Relaxed surfaces of SrGa2O4 (P21)

Miller indices refer to the conventional cell with roughly a = 8.6 Å, b = 9.0 Å, c = 5.3 Å, beta = 94.0°. A slab's termination, or an adsorbate's site, needn't be the most stable one. Unless it was free, the lattice is the bulk crystal's, which may come from another functional.

A (100) slab (16 Ga, 32 O and 8 Sr atoms), relaxed in r2SCAN with the first 26 atoms held:
56
Lattice="5.317 0 0 0 8.9832 0 0 0 31.2243" pbc="T T F"
O 2.803 0.861 12.019
O 1.401 5.352 12.196
Sr 0.469 0.03 12.413
O 4.343 6.379 13.363
Ga 3.091 1.529 13.723
Ga 0.762 5.914 13.824
O 4.025 3.112 13.889
O 1.578 7.498 14.349
O 4.136 0.171 14.396
O 1.392 1.561 14.397
Ga 3.411 7.462 14.516
Ga 0.289 2.942 14.854
O 1.069 4.587 15.049
O 3.983 6.892 16.176
Sr 0.477 8.94 16.262
Sr 3.171 4.448 16.429
O 4.982 2.4 16.515
O 2.579 0.095 17.642
Ga 3.359 7.434 17.837
Ga 0.237 2.971 18.175
O 2.069 3.007 18.342
O 4.828 4.663 18.295
O 2.255 6.053 18.294
O 4.939 7.604 18.801
Ga 2.886 1.422 18.866
Ga 0.556 6.021 18.967
O 4.645 6.876 7.733
O 0.288 2.526 7.853
Sr 3.933 4.459 7.982
Sr 0.63 0.078 8.242
O 3.016 0.022 9.14
Ga 3.814 7.324 9.274
Ga 0.822 2.917 9.545
O 2.695 5.959 9.744
O 2.649 2.968 9.868
O 0.026 4.554 9.913
Ga 3.42 1.357 10.353
O 0.027 7.534 10.412
O 5.263 1.58 10.535
Ga 1.028 5.99 10.493
Sr 3.665 4.54 11.806
O 4.624 1.892 19.31
Sr 3.172 4.565 20.243
O 2.349 0.762 20.51
O 0.789 5.285 20.665
Sr 5.226 0.116 20.92
O 3.795 6.446 21.83
Ga 2.561 1.571 22.195
O 3.536 3.109 22.202
Ga 0.226 5.976 22.287
O 1.038 7.57 22.595
Ga 2.794 7.676 22.631
O 0.82 1.74 22.66
Ga 5.174 3.18 22.947
O 3.562 0.248 22.981
O 0.385 4.727 23.576

A (100) slab (16 Ga, 32 O and 8 Sr atoms), relaxed in r2SCAN with the first 28 atoms held:
56
Lattice="5.317 0 0 0 8.9832 0 0 0 32.5278" pbc="T T F"
Sr 3.171 4.448 12.109
O 4.982 2.4 12.196
O 2.579 0.095 13.323
Ga 3.359 7.434 13.517
Ga 0.237 2.971 13.855
O 2.069 3.007 14.022
O 4.828 4.663 13.976
O 2.255 6.053 13.975
Ga 2.886 1.422 14.547
O 4.939 7.604 14.482
Ga 0.556 6.021 14.648
O 4.621 1.887 15.009
Sr 3.178 4.522 15.958
O 2.247 0.861 16.176
O 0.844 5.352 16.352
Sr 5.23 0.03 16.57
O 3.787 6.379 17.519
Ga 2.535 1.529 17.88
O 3.469 3.112 18.046
Ga 0.205 5.914 17.981
O 1.022 7.498 18.506
O 3.58 0.171 18.552
O 0.836 1.561 18.553
Ga 2.854 7.462 18.672
Ga 5.049 2.942 19.01
O 0.512 4.587 19.205
O 3.426 6.892 20.332
Sr 5.237 8.94 20.418
O 2.778 0.138 8.232
Sr 0.283 8.872 8.414
O 4.358 6.721 9.065
Ga 2.964 1.566 9.506
O 3.795 3.17 9.7
Ga 3.085 7.844 9.744
O 1.174 1.693 9.868
O 1.384 7.59 10.369
O 3.987 0.322 10.459
Ga 0.121 3.022 10.499
Ga 0.077 6.272 10.512
O 0.836 4.675 10.878
O 4.132 6.814 11.858
Sr 0.359 0.08 12.149
Sr 2.732 4.572 20.379
O 4.276 2.322 20.67
O 2.255 0.183 21.65
Ga 3.014 1.78 22.016
Ga 2.97 7.514 22.029
O 4.421 4.814 22.069
O 1.707 3.098 22.159
O 1.917 6.184 22.66
Ga 0.006 3.352 22.783
O 4.613 7.661 22.827
Ga 0.127 6.057 23.022
O 4.05 2.23 23.463
Sr 2.808 4.381 24.114
O 0.313 4.629 24.295

A (110) slab (16 Ga, 32 O and 8 Sr atoms), relaxed in r2SCAN with the first 24 atoms held:
56
Lattice="5.317 0 0 -0.5565 12.3505 0 0 0 26.9679" pbc="T T F"
O 2.069 12.282 11.18
O 1.401 3.236 11.265
O 4.343 4.784 11.409
O 1.578 6.275 11.358
Sr 3.735 2.362 11.548
Ga 3.411 6.363 11.504
Sr 0.477 8.636 11.76
Ga 0.762 4.762 12.064
Ga 2.886 11.489 12.649
O 2.579 9.684 12.669
O 4.621 12.144 12.665
O 3.983 7.087 13.103
O 1.069 4.637 13.865
Ga 3.359 8.621 13.939
O 4.025 2.769 14.034
O 2.247 12.199 14.219
O -0.378 9.407 14.524
Ga 0.289 3.307 14.852
Ga 3.091 1.504 14.999
Sr 3.171 5.484 14.964
Sr -0.087 11.865 15.075
O 2.255 7.93 15.22
O 1.392 1.989 15.467
Ga 0.556 8.37 15.731
O 4.16 9.462 7.908
O 1.129 11.522 7.993
O 3.002 5.598 8.382
O 0.094 3.767 8.54
Ga 3.61 3.974 8.57
Sr 3.241 12.152 8.62
Ga 0.434 10.066 8.67
O 2.806 2.397 8.94
Sr 0.662 6.162 8.917
Ga 3.253 8.495 9.067
O 1.472 8.546 9.198
Ga 1.064 2.577 9.561
O 0.062 1.12 10.01
O 4.172 7.501 10.247
O -0.336 10.509 10.346
Ga 0.236 12.114 11.071
O 4.863 6.896 16.125
O 4.138 0.947 16.428
O 4.889 4.055 16.443
O 3.786 10.339 16.835
Ga 0.261 5.59 17.238
O 2.082 5.696 17.28
O 1.161 11.949 17.386
Ga 2.969 11.885 17.491
Sr 3.177 8.039 17.633
O 0.774 9.005 17.56
Sr 0.551 1.822 18.011
Ga -0.031 10.645 17.954
Ga 3.159 4.517 18.287
O 2.55 2.959 18.672
O 4.474 5.689 18.707
O 4.204 11.849 18.913

A (10-1) slab (24 Ga, 48 O and 12 Sr atoms), relaxed in r2SCAN with the first 42 atoms held:
84
Lattice="8.9832 0 0 0 9.7211 0 0 0 30.5237" pbc="T T F"
O 2.605 6.227 11.965
O 5.977 0.396 12.18
Sr 4.461 7.886 12.199
Ga 6.041 4.309 12.336
O 2.931 0.347 12.366
Ga 7.561 9.26 12.635
O 4.396 3.757 12.921
O 8.888 0.757 12.967
Ga 3.069 4.975 13.253
O 7.422 4.167 13.522
Ga 1.549 0.205 13.552
O 1.485 4.117 13.708
Sr 8.953 6.348 13.688
O 7.096 8.007 13.923
Sr 4.535 1.524 14.077
O 1.38 8.311 14.457
O 3.631 6.082 14.607
O 4.32 8.807 14.609
O 2.092 1.348 14.909
Ga 1.521 3.075 15.223
Ga 2.962 7.708 15.191
Ga 7.454 3.922 15.333
Ga 6.012 8.556 15.3
O 6.583 0.562 15.614
O 8.812 2.824 15.915
O 8.122 5.549 15.917
O 5.871 3.32 16.066
Sr 0.043 0.385 16.446
O 2.605 3.623 16.601
Sr 4.461 5.282 16.835
O 5.977 7.513 16.816
Ga 6.041 1.705 16.972
O 2.931 7.464 17.002
Ga 7.561 6.656 17.271
O 4.396 1.153 17.557
O 8.888 7.874 17.603
Ga 3.069 2.371 17.889
O 7.422 1.563 18.158
Ga 1.549 7.322 18.188
O 1.485 1.514 18.343
Sr 8.953 3.745 18.324
O 7.096 5.404 18.558
O 4.304 8.012 7.535
Ga 2.994 7.83 8.701
Ga 5.524 8.624 8.823
O 6.742 7.266 9.032
O 6.513 0.402 9.181
O 1.478 7.094 9.167
Sr 8.724 9.03 9.19
O 1.212 0.9 9.938
Sr 4.262 4.146 9.903
O 3.905 8.769 10.006
O 4.181 1.848 10.113
O 1.999 4.108 10.141
Ga 2.851 0.714 10.569
Ga 5.885 1.41 10.628
Ga 1.445 5.757 10.553
Ga 7.308 6.59 10.646
O 6.568 3.105 10.943
O 8.684 5.466 11.085
O 8.132 8.105 11.341
O 5.761 5.876 11.392
Sr 0.181 2.927 11.494
Sr 4.672 8.703 19.03
O 1.269 5.755 19.132
O 3.641 3.526 19.183
O 4.192 6.165 19.438
O 2.077 8.526 19.581
Ga 1.393 0.5 19.896
Ga 2.816 5.04 19.878
Ga 7.343 1.196 19.954
Ga 5.936 5.874 19.971
O 8.673 0.062 20.411
O 6.491 7.523 20.382
O 8.397 2.861 20.518
O 5.704 1.009 20.586
Sr 8.753 7.485 20.621
O 2.022 1.508 21.342
Sr 4.232 2.601 21.334
O 5.969 4.537 21.357
O 2.25 4.365 21.492
Ga 1.032 3.006 21.7
Ga 7.486 3.8 21.823
O 8.795 3.619 22.989

A (010) slab (16 Ga, 32 O and 8 Sr atoms), relaxed in r2SCAN with the first 28 atoms held:
56
Lattice="5.317 0 0 -0.5565 8.4757 0 0 0 32.0301" pbc="T T F"
O 4.582 1.782 12.192
Ga 0.793 6.067 12.333
O 2.626 6.234 12.297
Ga 0.845 2.747 12.361
O 0.221 4.408 12.903
O -0.139 7.22 13.416
O 1.949 2.289 13.743
Ga 3.648 1.616 13.774
Ga 3.442 6.759 13.881
O 2.803 8.387 14.443
O 4.693 2.288 15.132
O 3.135 5.535 15.208
Sr 1.026 0.306 15.273
Sr 1.033 4.154 15.347
O 0.179 6.694 16.683
O 2.135 2.242 16.789
Ga 3.967 2.408 16.824
Ga 3.915 5.729 16.853
O 4.539 4.068 17.395
O 4.9 1.255 17.908
O 2.812 6.186 18.234
Ga 1.113 6.86 18.266
Ga 1.318 1.717 18.373
O 1.957 0.088 18.934
O 0.068 6.188 19.624
O 1.625 2.941 19.7
Sr 3.727 4.321 19.838
Sr 3.735 8.17 19.765
O 2.185 2.091 7.812
O 0.257 6.801 7.765
Ga 3.867 2.365 8.182
Ga 4.278 5.746 8.294
O 4.486 3.995 8.527
O 4.912 1.226 9.043
O 2.892 6.222 9.314
Ga 1.227 6.965 9.297
Ga 1.353 1.663 9.38
O 1.992 0.105 10.14
O 0.118 6.141 10.594
O 1.634 2.922 10.718
Sr 3.808 8.157 10.881
Sr 3.67 4.292 11.032
O 4.801 1.51 21.327
Ga 0.806 5.982 21.314
O 2.616 6.284 21.259
Ga 0.94 2.641 21.37
O 0.178 4.283 21.728
O 2.117 2.224 22.686
O -0.107 6.81 22.705
Ga 3.823 1.633 22.935
Ga 3.316 6.603 23.008
O 2.914 8.349 23.505
Sr 1.064 0.342 23.923
Sr 0.458 4.461 24.145
O 4.948 2.257 24.197
O 2.833 5.343 24.169
